Relaxed structures: Pbam Ti9Se2(010) on Pm-3m RuAl(100)

2 cells of Ti9Se2(010) on 5 of RuAl(100), with [001] along [012]; the film is strained by −2.0% and −4.0% in the plane and +3.0% along its normal. The learned potential PET-MAD placed the film on the substrate, for up to three pairs of terminations. DFT then relaxed up to 6 Å on each side of the interface, with the rest of the substrate held and the rest of the film rigid, and the same atoms of each slab alone.

The interface (20 Al, 20 Ru, 8 Se and 36 Ti atoms), relaxed in r2SCAN+rVV10:
84
Lattice="2.9786 5.9573 0 -5.9573 2.9786 0 0 0 40.32" pbc="T T F"
Al -1.488 1.491 7.159
Al -4.467 4.469 7.159
Al -1.488 4.469 7.159
Al 1.49 4.469 7.159
Al -1.488 7.448 7.159
Ru -2.978 2.977 8.425
Ru 0.001 2.977 8.425
Ru -2.978 5.956 8.425
Ru 0.001 5.956 8.425
Ru -2.978 8.934 8.425
Al -1.488 1.489 9.982
Al -4.467 4.468 9.982
Al -1.488 4.468 9.982
Al 1.491 4.468 9.982
Al -1.488 7.446 9.982
Ru 0 0 11.431
Ru -2.978 2.978 11.431
Ru 0 2.978 11.431
Ru -2.978 5.957 11.431
Ru 0 5.957 11.431
Al -1.488 1.483 12.92
Al -4.457 4.463 12.924
Al -1.499 4.474 12.923
Al 1.492 4.472 12.923
Al -1.486 7.438 12.927
Ru 0 -0.001 14.421
Ru -2.964 2.95 14.416
Ru 0.001 2.99 14.407
Ru -2.984 5.964 14.422
Ru 0.01 5.951 14.437
Al -4.487 4.48 15.812
Al -1.474 4.457 15.848
Al -1.455 1.464 15.896
Al 1.531 4.51 15.921
Al -1.551 7.45 15.878
Ru -2.974 3.023 17.255
Ru -3.037 5.918 17.417
Ru -0.043 5.946 17.406
Ru 0.065 2.946 17.469
Ru 0.003 0.102 17.567
Ti -1.974 1.5 18.913
Ti -1.202 4.269 18.913
Ti 1.693 4.577 18.979
Se -1.705 6.746 19.21
Se -3.51 3.645 19.515
Ti 0.36 2.065 19.883
Ti -3.099 5.601 21.039
Ti -1.876 8.348 21.113
Ti -0.488 5.925 21.366
Ti -1.866 3.038 21.545
Ti 0.755 3.815 22.056
Ti -1.059 0.594 22.197
Ti -4.6 4.356 23.133
Ti -2.993 7.322 23.357
Ti -3.299 1.84 23.511
Ti -1.823 4.837 23.535
Ti -0.787 2.455 24.528
Ti 0.702 5.433 24.528
Se -3.081 3.597 25.393
Se -1.592 6.575 25.393
Ti -5.602 2.985 25.627
Ti -4.113 5.964 25.627
Ti -2.622 1.493 26.858
Ti -1.132 4.471 26.858
Se -0.102 2.107 27.094
Se 1.387 5.086 27.094
Ti -3.767 3.951 27.956
Ti -2.277 6.929 27.956
Ti -0.357 0.375 28.954
Ti 1.132 3.354 28.954
Ti -1.571 2.836 29.227
Ti -0.081 5.814 29.227
Ti -4.015 2.2 30.224
Ti -2.526 5.178 30.224
Ti -4.975 4.544 31.129
Ti -3.485 7.522 31.129
Ti -1.716 1.052 31.366
Ti -0.227 4.031 31.366
Ti -2.784 3.445 32.412
Ti -1.295 6.424 32.412
Ti -5.434 2.909 33.233
Ti -3.945 5.888 33.233
Se -0.51 2.31 33.291
Se 0.979 5.289 33.291

The strained slab of Pbam Ti9Se2(010) alone (8 Se and 36 Ti atoms), relaxed in r2SCAN+rVV10:
44
Lattice="2.9786 5.9573 0 -5.9573 2.9786 0 0 0 28" pbc="T T F"
Se -3.408 3.806 6.878
Se -1.916 6.791 6.878
Ti -0.908 4.421 6.99
Ti -2.336 1.412 7.109
Ti 0.327 2.099 7.803
Ti 1.69 4.827 7.803
Ti -4.632 2.56 8.823
Ti -3.155 5.544 8.854
Ti -1.906 3.069 9.133
Ti -0.425 6.032 9.134
Ti -0.925 0.706 9.884
Ti 0.493 3.721 10.111
Ti -4.518 4.327 10.975
Ti -2.999 7.361 10.974
Ti -3.268 1.879 11.277
Ti -1.809 4.872 11.278
Ti -0.767 2.495 12.29
Ti 0.722 5.474 12.29
Se -3.061 3.637 13.155
Se -1.571 6.616 13.155
Ti -5.582 3.026 13.389
Ti -4.093 6.005 13.389
Ti -2.602 1.533 14.619
Ti -1.112 4.512 14.619
Se -0.082 2.148 14.856
Se 1.407 5.127 14.856
Ti -3.746 3.991 15.718
Ti -2.257 6.97 15.718
Ti -0.337 0.416 16.716
Ti 1.152 3.395 16.716
Ti -1.55 2.876 16.989
Ti -0.061 5.855 16.989
Ti -3.995 2.24 17.986
Ti -2.506 5.219 17.986
Ti -4.955 4.585 18.891
Ti -3.465 7.563 18.891
Ti -1.696 1.093 19.128
Ti -0.207 4.071 19.128
Ti -2.764 3.486 20.174
Ti -1.275 6.465 20.174
Ti -5.414 2.95 20.995
Ti -3.925 5.929 20.995
Se -0.49 2.35 21.053
Se 0.999 5.329 21.053
